Relaxed structures: amorphous Ge20Te30S25Se25

A learned potential made each cell by melting and quenching, and DFT then relaxed it at 0 K.

A cell of the glass, with its volume free (20 Ge, 25 S, 25 Se and 30 Te atoms), relaxed in r2SCAN+rVV10:
100
Lattice="14.7255 0 0 0 14.7255 0 0 0 14.7255" pbc="T T T"
Se 0.354 7.865 0.143
S 8.487 9.486 0.139
Ge 6.407 10.231 0.423
Se 2.514 10.651 0.611
S 6.272 12.457 0.666
Te 9.041 1.216 1.026
S 6.647 3.171 0.977
Te 11.519 14.575 1.127
S 11.673 9.774 1.325
Se 1.423 4.424 1.394
Te 0.596 2.016 1.456
Ge 0.541 11.463 1.656
Se 8.33 6.098 1.799
Ge 9.587 10.15 1.968
Se 5.631 8.891 2.195
Te 12.748 2.547 2.278
Se 3.93 14.648 2.415
Ge 0.351 8.026 2.502
Ge 3.382 9.585 2.525
Ge 7.742 4.046 2.742
S 0.779 13.398 2.76
S 9.111 12.148 2.868
S 2.481 7.628 3.139
Se 11.448 6.138 3.199
S 14.447 10.072 3.17
Se 9.48 2.462 3.272
S 5.539 0.643 3.769
S 9.329 8.952 3.848
Ge 2.754 13.137 3.829
Te 13.919 6.218 3.948
Se 3.099 10.893 4.473
Se 2.366 2.763 4.616
S 6.618 4.328 4.632
Ge 8.674 10.921 4.693
Te 12.891 2.629 5.105
Se 6.387 11.031 5.285
Ge 4.088 1.263 5.376
Te 10.446 5.282 5.381
Te 14.701 0.672 5.599
Se 12.918 13.454 5.593
Te 7.409 2.387 5.883
Se 12.569 9.886 6.016
Se 2.995 13.97 6.057
Te 6.984 7.545 6.534
Te 3.321 6.251 6.707
S 9.537 11.587 6.667
Te 2.031 3.846 6.925
Se 9.433 7.179 6.858
Ge 13.621 11.747 7.043
Se 5.216 2.282 7.194
Ge 7.399 11.648 7.319
Te 0.016 7.032 7.482
S 1.067 11.404 7.554
Te 10.299 2.311 7.94
Te 12.512 8.457 8.115
S 6.565 13.552 8.153
Te 5.748 5.772 8.323
Te 12.277 0.534 8.955
Te 13.927 4.345 9.099
S 6.991 10.346 9.12
Te 2.028 7.991 9.22
S 12.906 11.905 9.168
Te 11.078 4.574 9.58
Ge 0.321 11.417 9.677
Se 3.67 0.559 9.867
Ge 6.049 12.241 9.89
Te 8.068 4.947 10.084
S 3.916 11.596 10.141
Te 7.608 2.205 10.288
Se 3.541 4.3 10.588
Te 13.945 1.986 10.692
Te 10.593 14.001 10.778
Se 0.696 9.414 10.891
S 0.777 13.233 10.93
Te 9.853 10.57 11.012
Ge 2.988 13.385 11.109
Te 9.121 7.813 11.152
Te 11.716 6.983 11.294
Ge 4.066 2.184 11.555
Se 6.958 13.228 11.807
Se 12.08 10.386 12.19
Te 10.103 1.58 12.293
Se 6.235 2.121 12.461
S 0.557 5.181 12.494
Ge 2.673 4.533 12.813
Te 6.066 6.305 13.066
S 5.303 10.082 13.196
S 2.716 2.313 13.341
Ge 5.394 12.33 13.346
S 3.47 13.484 13.298
S 9.441 4.287 13.36
Te 12.623 1.22 13.485
S 11.806 7.051 13.768
Se 3.879 5.999 14.289
Ge 11.863 11.264 14.395
Ge 7.72 4.845 14.499
Se 14.048 12.245 14.491
S 10.269 12.803 14.504
Se 12.255 5.082 14.579
Ge 14.644 5.539 14.621

A cell of the glass, with its volume free (20 Ge, 25 S, 25 Se and 30 Te atoms), relaxed in r2SCAN+rVV10:
100
Lattice="14.6064 0 0 0 14.6064 0 0 0 14.6064" pbc="T T T"
Se 3.042 0.082 0.576
S 10.401 9.211 0.591
Te 12.27 1.416 0.701
S 2.472 10.932 0.74
Se 5.744 4.738 1.195
S 2.828 7.152 1.244
Ge 8.052 5.272 1.309
S 11.651 5.966 1.53
S 14.349 13.055 1.499
Se 9.233 3.246 1.73
Se 14.05 9.029 1.798
Ge 1.816 9.085 1.838
Ge 1.336 14.469 2.253
Te 5.583 1.423 2.549
S 5.542 11.671 2.45
S 8.372 13.506 2.466
Ge 3.339 11.52 2.74
Se 11.354 11.498 2.71
S 11.728 0.709 2.926
S 8.293 6.833 2.886
Ge 12.794 13.323 3.063
Ge 6.282 13.607 3.304
Te 0.251 1.933 3.37
Ge 10.413 6.362 3.41
Te 2.413 3.66 3.669
Ge 13.5 7.967 3.841
S 2.728 9.625 3.81
Te 4.606 6.133 4.016
Ge 9.56 12.372 3.976
Se 2.54 13.361 4.003
Te 8.369 2.997 4.093
Se 13.81 5.617 4.052
Se 11.21 8.392 4.335
S 8.41 10.7 4.878
S 13.766 12.899 5.034
Te 4.155 2.067 5.074
Te 10.53 4.418 5.146
Te 5.473 8.584 5.477
S 10.222 13.921 5.467
S 0.088 8.503 5.677
Se 6.358 13.883 5.698
Te 5.895 4.686 5.942
Ge 14.098 6.418 6.287
Ge 11.972 12.861 6.372
Te 4.674 12.307 6.708
Te 7.246 6.966 6.87
S 11.387 10.813 7.004
Se 1.498 0.94 7.199
Te 8.892 11.094 7.307
Se 0.733 4.785 7.471
Se 6.049 10.294 7.514
Se 0.91 11.759 7.5
S 12.363 6.555 7.729
S 12.506 14.139 8.104
Ge 0.151 13.919 8.152
Se 6.58 1.445 8.419
Te 4.167 3.848 8.482
Te 8.775 0.301 8.883
Te 8.088 4.312 8.859
Ge 13.453 4.976 8.903
S 1.184 8.391 8.867
S 12.329 3.059 9.096
Ge 0.79 10.523 9.507
Se 3.236 7.94 9.563
Te 1.412 1.982 9.785
Te 9.716 9.776 9.91
Te 5.77 5.182 10.228
Se 9.824 5.696 10.173
Se 5.928 11.894 10.246
S 0.337 14.443 10.327
Te 4.839 0.942 10.433
Se 13.178 10.341 10.4
Se 7.695 8.467 10.598
Ge 10.878 3.616 10.721
S 14.47 5.629 10.802
S 2.314 11.184 10.983
Te 9.279 1.619 11.244
Ge 2.927 9.106 11.608
Ge 6.486 10.188 11.71
Te 11.706 13.788 11.822
Te 6.276 13.882 12.036
S 3.122 5.291 12.568
Ge 13.169 5.491 12.604
Te 13.342 11.588 12.596
S 11.87 3.699 12.749
S 11.978 7.374 12.696
Te 0.657 2.064 12.789
Se 1.003 8.455 12.846
Se 4.82 9.003 12.966
Te 1.788 14.146 13.027
Te 10.123 10.62 13.239
Te 3.212 3.098 13.589
Se 8.676 6.012 13.741
Se 7.603 10.983 13.666
Se 6.185 3.527 13.779
Ge 1.805 6.515 13.938
Te 10.589 14.035 14.274
Te 7.037 1.187 14.423
Se 14.532 5.2 14.541
Ge 10.638 7.101 14.485

A cell of the glass, with its volume free (20 Ge, 25 S, 25 Se and 30 Te atoms), relaxed in r2SCAN+rVV10:
100
Lattice="14.8095 0 0 0 14.8095 0 0 0 14.8095" pbc="T T T"
Te 1.173 10.274 0.246
Ge 13.069 13.129 0.443
Te 6.961 8.039 0.541
Ge 0.162 4.119 0.64
S 1.217 2.154 0.738
Se 13.129 7.542 0.732
Te 5.632 10.463 1.122
Te 9.933 10.491 1.213
Se 12.423 10.962 1.214
Te 0.817 13.002 1.154
Ge 11.922 5.619 1.374
Te 6.548 0.552 1.506
Se 5.641 2.865 1.478
Te 4.176 13.944 1.458
Ge 10.354 0.013 1.595
Se 1.667 5.692 1.552
S 12.586 0.031 1.795
Se 9.5 2.224 1.866
S 13.161 3.861 1.931
Te 3.175 9.516 1.943
Te 5.559 6.417 2.296
S 10.537 6.107 3.047
Se 9.402 13.464 3.313
Te 0.238 13.641 3.878
Te 5.169 3.466 3.99
S 13.864 7.316 4.069
S 11.395 1.63 4.485
Te 6.602 7.146 4.737
Ge 11.683 7.153 4.662
Te 3.992 1.181 4.794
S 10.309 8.936 4.785
Te 6.222 11.218 4.832
Te 2.659 12.683 4.857
Ge 9.783 0.207 5.096
Se 14.145 3.447 5.303
Se 4.967 9.024 5.263
Se 12.755 11.519 5.532
Se 7.947 1.615 5.613
S 0.12 6.952 5.796
Te 6.251 14.537 5.875
Ge 12.662 1.89 6.293
Te 1.936 10.634 6.503
S 11.579 6.077 6.594
Ge 13.675 5.282 6.664
Te 10.952 10.096 6.753
Se 14.046 0.04 6.871
Se 3.09 5.494 6.906
Ge 12.3 13.246 7.046
S 10.191 13.962 7.029
Te 7.341 11.401 7.386
S 1.498 2.225 7.769
Se 11.103 2.684 7.857
S 4.98 2.583 8.3
Se 13.614 8.97 8.313
Ge 3.06 3.718 8.424
Te 3.902 7.488 8.427
Se 1.297 12.104 8.491
Se 6.319 6.831 8.743
Te 5.206 12.514 8.764
S 13.873 5.05 8.859
Se 0.899 8.171 9.222
Ge 14.068 11.11 9.237
S 12.292 12.483 9.168
Ge 0.362 3.288 9.36
S 8.027 3.351 9.551
Ge 11.802 2.336 10.106
Te 4.331 10.315 10.227
Ge 5.971 2.88 10.272
S 2.135 4.143 10.433
Te 3.559 0.107 10.485
S 13.946 1.836 10.548
Se 10.456 0.484 10.769
Te 8.127 12.2 10.783
Se 11.214 4.435 11.042
Ge 6.099 6.439 11.071
Ge 14.802 8.661 11.342
Ge 8.904 4.176 11.425
Se 5.823 0.816 11.454
S 14.363 10.843 11.467
S 5.146 4.443 11.619
Te 10.451 10.909 11.583
S 12.953 7.448 11.71
Te 6.617 9.86 11.745
Se 8.378 6.455 11.795
S 4.825 7.802 12.179
Te 2.265 14.34 12.822
Ge 11.263 0.215 12.977
Se 13.26 13.754 12.962
S 1.189 7.915 13.108
Se 8.185 2.745 13.205
S 14.373 4.583 13.335
Ge 14.075 6.764 13.512
Te 9.744 9.193 13.581
S 11.979 2.139 13.818
Te 2.886 2.527 13.849
Se 4.065 12.823 13.966
Se 9.694 13.837 14.337
Ge 10.092 3.068 14.535
Te 3.392 5.352 14.506
S 10.375 5.276 14.604

A cell of the glass, with its volume free (20 Ge, 25 S, 25 Se and 30 Te atoms), relaxed in r2SCAN+rVV10:
100
Lattice="14.8598 0 0 0 14.8598 0 0 0 14.8598" pbc="T T T"
Ge 8.531 7.207 0.07
Se 10.069 14.037 0.318
Se 4.516 4.632 0.45
S 0.328 5.587 0.39
Se 6.681 1.76 0.582
S 6.558 7.748 0.945
S 13.333 8.99 0.895
Se 0.321 12.274 0.954
Ge 0.003 7.39 1.475
S 10.245 7.382 1.475
Te 12.146 1.822 1.601
S 1.938 8.545 1.555
Se 8.318 10.821 1.682
Ge 5.94 3.515 1.995
Ge 3.705 13.372 2.074
Ge 1.355 10.576 2.27
S 2.399 0.196 2.786
S 7.696 4.726 2.791
Ge 9.453 9.018 2.77
Te 12.876 4.171 2.867
Ge 6.814 6.8 2.948
S 5.656 14.101 2.905
Ge 13.211 9.13 3.107
Se 3.419 11.285 3.132
S 13.992 7.081 3.564
Te 12.247 12.827 3.774
Te 13.559 0.338 3.946
Ge 4.292 0.74 3.868
S 4.879 2.886 3.892
S 14.736 10.542 3.969
Te 0.485 3.55 4.11
Te 4.51 6.603 4.054
Se 11.222 9.715 4.228
S 8.083 8.103 4.276
Se 9.852 13.526 4.311
Te 11.071 2.316 4.867
S 5.551 11.779 5.541
Se 9.794 4.375 5.758
Te 1.998 7.25 6.015
Se 3.817 0.283 6.155
Te 6.032 5.465 6.173
Te 7.292 13.173 6.338
Te 10.008 0.181 6.466
Te 2.276 9.912 6.615
Te 0.108 14.827 6.591
Te 0.234 2.904 6.728
Te 12.774 7.267 6.659
Te 6.144 0.861 6.991
S 13.437 10.996 7.35
Te 4.76 10.606 7.565
Te 0.219 6.138 7.842
Te 11.21 4.375 7.879
Te 5.461 6.832 8.443
Se 9.877 11.565 8.369
Se 4.177 3.199 8.727
Se 11.425 7.949 8.684
Ge 11.871 10.3 8.805
Se 13.568 14.554 8.773
Te 9.689 2.333 9.034
Te 7.558 4.211 8.982
Ge 14.124 12.234 9.108
Se 1.581 11.847 9.247
S 2.603 0.52 9.594
Te 3.211 5.482 9.614
Te 6.638 0.233 10.108
S 7.254 9.559 10.087
Se 8.937 5.804 10.438
Te 1.697 8.223 10.367
Se 4.059 9.189 10.372
Ge 4.391 1.612 10.492
Te 8.757 11.475 10.619
S 12.931 2.539 10.797
Se 12.907 11.09 10.81
Ge 2.291 13.525 10.75
Te 13.079 4.887 11.224
S 10.265 14.065 11.287
S 4.314 12.866 11.417
S 6.542 3.459 11.949
Te 0.913 4.527 11.858
Se 12.357 14.145 12.027
Ge 4.065 10.774 12.142
Ge 6.955 8.907 12.195
Ge 7.556 5.395 12.323
Se 5.731 6.907 12.383
Se 0.85 13.989 12.595
Ge 12.207 1.592 12.702
Se 3.616 1.847 12.745
Se 6.96 14.601 12.749
Te 1.27 6.986 12.984
Ge 9.241 0.059 13.123
Se 9.129 8.643 13.126
S 10.104 2.151 13.218
S 2.161 10.465 13.25
S 5.919 10.507 13.383
Ge 5.415 2.983 13.831
Ge 1.916 12.513 14.113
S 8.669 5.108 14.242
Se 13.764 2.014 14.424
Te 9.843 11.536 14.636
S 3.911 13.34 14.718

A cell of the glass, with its volume free (20 Ge, 25 S, 25 Se and 30 Te atoms), relaxed in r2SCAN+rVV10:
100
Lattice="14.6367 0 0 0 14.6367 0 0 0 14.6367" pbc="T T T"
Te 10.274 0.414 0.329
Te 14.339 3.969 0.263
Ge 4.291 13.473 0.266
Se 6.093 3.28 0.432
Te 2.354 5.01 0.613
Ge 0.724 12.868 0.68
Se 0.959 10.506 0.88
S 5.038 11.506 0.928
Se 7.974 0.065 1.256
S 7.731 6.271 1.452
S 11.962 9.589 1.496
Te 4.245 7.58 1.605
Ge 2.418 1.376 1.846
Te 13.212 5.793 1.977
Se 4.491 0.171 2.241
Te 1.461 7.044 2.221
Te 11.593 13.683 2.349
Te 7.664 9.909 2.417
Se 0.779 14.428 2.518
Te 9.184 7.589 2.854
Se 2.16 3.32 3.148
Te 8.281 1.716 3.231
Ge 12.775 9.877 3.539
S 2.813 10.961 3.778
S 13.796 11.842 3.959
S 7.623 11.132 4.503
Te 9.873 14.448 4.484
Se 14.447 8.481 4.572
S 10.832 9.811 4.654
Ge 0.836 10.617 4.795
Te 3.512 12.996 4.836
Te 12.462 5.489 4.866
Se 0.8 2.304 5.117
Se 5.681 5.19 5.306
S 5.105 1.814 5.372
Se 4.583 8.845 5.822
Se 9.094 3.157 5.857
Te 0.305 4.63 5.942
Te 11.532 1.645 5.976
Ge 6.692 9.913 6.12
Se 13.374 14.401 6.099
Te 6.288 0.003 6.448
Ge 5.892 7.059 6.716
S 7.875 8.103 6.683
Ge 5.244 3.46 6.888
Te 11.507 9.266 6.932
S 1.083 10.774 7.039
Te 11.072 6.578 7.209
Ge 8.044 1.71 7.381
Te 3.128 11.982 7.492
Te 2.133 0.015 7.615
S 2.105 7.249 7.829
S 6.752 11.49 7.761
Te 9.859 12.515 7.882
Se 3.153 3.664 7.986
Te 12.674 12.817 7.99
S 6.686 3.089 8.542
Te 11.435 3.49 8.828
Ge 3.487 5.822 8.88
S 5.598 6.543 8.867
Te 9.114 0.15 9.243
Te 14.171 3.152 9.156
Ge 6.673 10.486 9.813
Ge 1.19 7.411 9.861
S 13.755 6.648 10.016
Se 8.323 8.846 10.106
Se 4.515 9.54 10.167
Te 12.504 14.565 10.23
Te 2.064 0.651 10.264
Se 10.753 5.261 10.599
S 0.842 9.476 10.588
S 11.813 9.719 10.897
Se 0.173 13.749 11.034
Se 2.701 6.023 11.086
Ge 13.551 8.491 11.272
Se 6.873 12.274 11.376
Te 3.609 11.352 11.737
S 4.976 2.997 11.785
Se 14.037 3.457 11.751
Se 8.545 2.202 12.006
Te 9.323 12.048 12.237
Ge 10.433 3.656 12.301
S 7.25 5.815 12.439
Ge 8.637 9.556 12.373
Se 12.283 2.085 12.535
Te 12.628 11.537 12.69
Ge 6.852 3.682 12.833
S 5.44 14.524 13.309
Se 10.155 8.007 13.356
Se 13.85 7.725 13.517
Ge 4.651 1.946 13.737
S 6.87 9.15 13.706
Ge 4.85 10.19 13.71
S 2.34 13.379 13.822
Ge 8.753 6.238 14.077
S 3.578 8.4 14.061
S 2.476 2.008 14.28
S 10.223 4.553 14.34
Ge 13.533 9.842 14.528
Se 13.277 13.499 14.476

A cell of the glass, with its volume free (20 Ge, 25 S, 25 Se and 30 Te atoms), relaxed in r2SCAN+rVV10:
100
Lattice="14.6248 0 0 0 14.6248 0 0 0 14.6248" pbc="T T T"
Ge 7.355 8.759 0.019
S 1.604 9.794 0.217
S 8.598 12.785 0.187
S 1.322 1.427 0.353
Se 11.597 6.389 0.396
Ge 10.891 8.653 0.686
Ge 10.017 14.438 0.709
Te 4.929 0.025 0.872
S 4.949 6.08 1.093
Te 5.134 8.466 1.337
Se 8.594 4.865 1.687
Se 12.714 9.729 1.736
Ge 7.038 13.278 1.689
Se 8.849 1.477 1.937
Se 8.887 9.06 1.859
Se 11.646 13.296 2.062
S 6.284 11.267 2.374
Ge 6.396 5.165 2.532
S 11.876 3.774 2.652
Ge 12.1 5.992 2.655
Te 13.025 0.6 2.905
Se 5.455 2.982 2.96
Se 4.25 12.109 3.012
S 14.24 6.412 3.092
Se 2.004 13.928 3.541
Se 8.069 14.47 3.48
Ge 9.01 5.588 3.884
Te 1.024 9.877 4.036
S 10.713 7.052 4.083
Te 0.059 12.515 4.135
Se 0.878 2.985 4.324
S 6.951 6.304 4.388
Te 10.337 11.055 4.659
Ge 11.488 3.439 4.809
Ge 14.547 5.113 4.887
Se 4.393 3.325 5.001
Se 4.851 9.049 5.002
Se 11.754 1.125 5.15
S 9.377 3.915 5.341
Ge 4.647 11.385 5.3
Se 13.895 9.063 5.708
Te 3.595 14.602 5.819
S 1.621 6.058 5.98
S 12.739 4.778 6.153
Te 6.855 12.417 6.219
Te 8.41 10.124 6.28
Te 0.375 1.688 6.496
Te 6.264 2.501 6.643
Te 11.861 12.534 6.612
Se 2.988 12.313 6.789
S 4.593 6.119 7.143
Ge 0.753 7.804 7.129
Ge 4.339 8.316 7.184
S 8.046 6.293 7.536
Te 11.583 8.232 7.747
S 2.375 9.226 7.745
Te 8.588 0.316 8.139
Te 10.556 2.226 8.106
Te 4.468 1.32 8.289
Te 1.46 2.904 8.689
Te 10.158 12.66 8.741
Ge 6.119 6.526 8.774
S 5.745 8.804 8.836
Ge 9.559 7.079 8.915
Te 14.103 11.491 9.029
Te 14.562 6.968 9.473
Te 12.458 1.038 9.749
Te 13.567 3.609 9.79
Te 11.859 10.093 9.849
S 10.223 5.33 10.181
Te 2.552 6.334 10.322
Se 8.669 8.772 10.32
S 5.807 5.349 10.499
S 1.193 10.949 10.677
Te 5.486 12.812 10.954
Se 0.484 0.04 11.362
S 11.23 6.396 11.612
Se 3.205 8.348 11.733
Se 7.062 0.033 11.77
Te 8.127 3.531 12.013
S 3.677 1.583 12.134
Ge 0.685 12.461 12.234
Ge 9.57 7.786 12.274
Te 0.64 4.565 12.621
Se 13.933 8.258 12.729
Ge 2.06 0.409 13.116
S 7.342 10.332 13.061
Te 5.063 11.263 13.137
Se 10.948 0.485 13.254
Ge 5.595 1.164 13.256
S 10.636 9.493 13.253
Te 10.425 2.974 13.438
Ge 1.575 7.994 13.443
Se 7.879 6.727 13.512
Se 13.357 12.061 13.508
S 6.447 3.194 13.715
S 2.397 12.862 13.66
Te 14.033 2.719 14.253
Ge 14.038 9.953 14.362
Se 1.885 5.903 14.472
